Relaxed structures from a DFT study of Cu (Fm-3m); under a constant hydrostatic tension of 2 GPa, in shear on (111) along [11-2]

They can include metastable forms, forms that only their symmetry keeps from distorting, and reference structures, such as a clean host or a free molecule. Many lattices were held, and may come from another functional.

The crystal (Cu), relaxed in r2SCAN with the lattice free, under a hydrostatic tension of 2 GPa:
{"group": "Fm-3m", "cell": {"a": 3.588}, "sites": [["Cu", "4a", 0, 0, 0]]}

The crystal (Cu), relaxed in r2SCAN with its shear strain held at 1.4% and its other strains free, under a hydrostatic tension of 2 GPa:
{"group": "C2/m", "cell": {"a": 4.375, "b": 2.545, "c": 2.552, "beta": 125.59}, "sites": [["Cu", "2a", 0, 0, 0]]}

The crystal (Cu), relaxed in r2SCAN with its shear strain held at 3.5% and its other strains free, under a hydrostatic tension of 2 GPa:
{"group": "C2/m", "cell": {"a": 4.348, "b": 2.556, "c": 2.574, "beta": 126.12}, "sites": [["Cu", "2a", 0, 0, 0]]}

The crystal (Cu), relaxed in r2SCAN with its shear strain held at 7% and its other strains free, under a hydrostatic tension of 2 GPa:
{"group": "C2/m", "cell": {"a": 4.306, "b": 2.577, "c": 2.612, "beta": 127.07}, "sites": [["Cu", "2a", 0, 0, 0]]}

The crystal (Cu), relaxed in r2SCAN with its shear strain held at 10.5% and its other strains free, under a hydrostatic tension of 2 GPa:
{"group": "C2/m", "cell": {"a": 4.271, "b": 2.598, "c": 2.651, "beta": 128.09}, "sites": [["Cu", "2a", 0, 0, 0]]}

The crystal (Cu), relaxed in r2SCAN with its shear strain held at 17.5% and its other strains free, under a hydrostatic tension of 2 GPa:
{"group": "C2/m", "cell": {"a": 4.211, "b": 2.643, "c": 2.73, "beta": 130.23}, "sites": [["Cu", "2a", 0, 0, 0]]}

The crystal (Cu), relaxed in r2SCAN with its shear strain held at 12.25% and its other strains free, under a hydrostatic tension of 2 GPa:
{"group": "C2/m", "cell": {"a": 4.255, "b": 2.609, "c": 2.671, "beta": 128.62}, "sites": [["Cu", "2a", 0, 0, 0]]}

The crystal (Cu), relaxed in r2SCAN with its shear strain held at 15.75% and its other strains free, under a hydrostatic tension of 2 GPa:
{"group": "C2/m", "cell": {"a": 4.225, "b": 2.631, "c": 2.71, "beta": 129.69}, "sites": [["Cu", "2a", 0, 0, 0]]}

The crystal (Cu), relaxed in r2SCAN with its shear strain held at 14% and its other strains free, under a hydrostatic tension of 2 GPa:
{"group": "C2/m", "cell": {"a": 4.239, "b": 2.62, "c": 2.69, "beta": 129.16}, "sites": [["Cu", "2a", 0, 0, 0]]}

The crystal (Cu), relaxed in r2SCAN with its shear strain held at 11.37% and its other strains free, under a hydrostatic tension of 2 GPa:
{"group": "C2/m", "cell": {"a": 4.263, "b": 2.603, "c": 2.661, "beta": 128.36}, "sites": [["Cu", "2a", 0, 0, 0]]}

The crystal (Cu), relaxed in r2SCAN with its shear strain held at 13.13% and its other strains free, under a hydrostatic tension of 2 GPa:
{"group": "C2/m", "cell": {"a": 4.247, "b": 2.614, "c": 2.681, "beta": 128.89}, "sites": [["Cu", "2a", 0, 0, 0]]}

The crystal (Cu), relaxed in PBEsol with the lattice free, under a hydrostatic tension of 2 GPa:
{"group": "Fm-3m", "cell": {"a": 3.578}, "sites": [["Cu", "4a", 0, 0, 0]]}

The crystal (Cu), relaxed in PBEsol with its shear strain held at 1.4% and its other strains free, under a hydrostatic tension of 2 GPa:
{"group": "C2/m", "cell": {"a": 4.362, "b": 2.537, "c": 2.545, "beta": 125.58}, "sites": [["Cu", "2a", 0, 0, 0]]}

The crystal (Cu), relaxed in PBEsol with its shear strain held at 3.5% and its other strains free, under a hydrostatic tension of 2 GPa:
{"group": "C2/m", "cell": {"a": 4.335, "b": 2.548, "c": 2.567, "beta": 126.1}, "sites": [["Cu", "2a", 0, 0, 0]]}

The crystal (Cu), relaxed in PBEsol with its shear strain held at 7% and its other strains free, under a hydrostatic tension of 2 GPa:
{"group": "C2/m", "cell": {"a": 4.294, "b": 2.568, "c": 2.605, "beta": 127.06}, "sites": [["Cu", "2a", 0, 0, 0]]}

The crystal (Cu), relaxed in PBEsol with its shear strain held at 10.5% and its other strains free, under a hydrostatic tension of 2 GPa:
{"group": "C2/m", "cell": {"a": 4.26, "b": 2.588, "c": 2.644, "beta": 128.08}, "sites": [["Cu", "2a", 0, 0, 0]]}

The crystal (Cu), relaxed in PBEsol with its shear strain held at 17.5% and its other strains free, under a hydrostatic tension of 2 GPa:
{"group": "C2/m", "cell": {"a": 4.202, "b": 2.63, "c": 2.724, "beta": 130.22}, "sites": [["Cu", "2a", 0, 0, 0]]}

The crystal (Cu), relaxed in PBEsol with its shear strain held at 12.25% and its other strains free, under a hydrostatic tension of 2 GPa:
{"group": "C2/m", "cell": {"a": 4.244, "b": 2.598, "c": 2.664, "beta": 128.61}, "sites": [["Cu", "2a", 0, 0, 0]]}

The crystal (Cu), relaxed in PBEsol with its shear strain held at 15.75% and its other strains free, under a hydrostatic tension of 2 GPa:
{"group": "C2/m", "cell": {"a": 4.216, "b": 2.619, "c": 2.704, "beta": 129.69}, "sites": [["Cu", "2a", 0, 0, 0]]}

The crystal (Cu), relaxed in PBEsol with its shear strain held at 14% and its other strains free, under a hydrostatic tension of 2 GPa:
{"group": "C2/m", "cell": {"a": 4.23, "b": 2.609, "c": 2.684, "beta": 129.15}, "sites": [["Cu", "2a", 0, 0, 0]]}

The crystal (Cu), relaxed in RPBE with the lattice free, under a hydrostatic tension of 2 GPa:
{"group": "Fm-3m", "cell": {"a": 3.694}, "sites": [["Cu", "4a", 0, 0, 0]]}

The crystal (Cu), relaxed in RPBE with its shear strain held at 1.4% and its other strains free, under a hydrostatic tension of 2 GPa:
{"group": "C2/m", "cell": {"a": 4.504, "b": 2.619, "c": 2.627, "beta": 125.58}, "sites": [["Cu", "2a", 0, 0, 0]]}

The crystal (Cu), relaxed in RPBE with its shear strain held at 3.5% and its other strains free, under a hydrostatic tension of 2 GPa:
{"group": "C2/m", "cell": {"a": 4.475, "b": 2.631, "c": 2.65, "beta": 126.1}, "sites": [["Cu", "2a", 0, 0, 0]]}

The crystal (Cu), relaxed in RPBE with its shear strain held at 7% and its other strains free, under a hydrostatic tension of 2 GPa:
{"group": "C2/m", "cell": {"a": 4.434, "b": 2.65, "c": 2.69, "beta": 127.05}, "sites": [["Cu", "2a", 0, 0, 0]]}

The crystal (Cu), relaxed in RPBE with its shear strain held at 10.5% and its other strains free, under a hydrostatic tension of 2 GPa:
{"group": "C2/m", "cell": {"a": 4.4, "b": 2.671, "c": 2.731, "beta": 128.08}, "sites": [["Cu", "2a", 0, 0, 0]]}

The crystal (Cu), relaxed in RPBE with its shear strain held at 17.5% and its other strains free, under a hydrostatic tension of 2 GPa:
{"group": "C2/m", "cell": {"a": 4.342, "b": 2.713, "c": 2.814, "beta": 130.21}, "sites": [["Cu", "2a", 0, 0, 0]]}

The crystal (Cu), relaxed in RPBE with its shear strain held at 21% and its other strains free, under a hydrostatic tension of 2 GPa:
{"group": "C2/m", "cell": {"a": 4.317, "b": 2.734, "c": 2.856, "beta": 131.3}, "sites": [["Cu", "2a", 0, 0, 0]]}

The crystal (Cu), relaxed in RPBE with its shear strain held at 12.25% and its other strains free, under a hydrostatic tension of 2 GPa:
{"group": "C2/m", "cell": {"a": 4.384, "b": 2.681, "c": 2.752, "beta": 128.6}, "sites": [["Cu", "2a", 0, 0, 0]]}

The crystal (Cu), relaxed in RPBE with its shear strain held at 15.75% and its other strains free, under a hydrostatic tension of 2 GPa:
{"group": "C2/m", "cell": {"a": 4.355, "b": 2.702, "c": 2.793, "beta": 129.68}, "sites": [["Cu", "2a", 0, 0, 0]]}

The crystal (Cu), relaxed in RPBE with its shear strain held at 14% and its other strains free, under a hydrostatic tension of 2 GPa:
{"group": "C2/m", "cell": {"a": 4.369, "b": 2.691, "c": 2.772, "beta": 129.14}, "sites": [["Cu", "2a", 0, 0, 0]]}
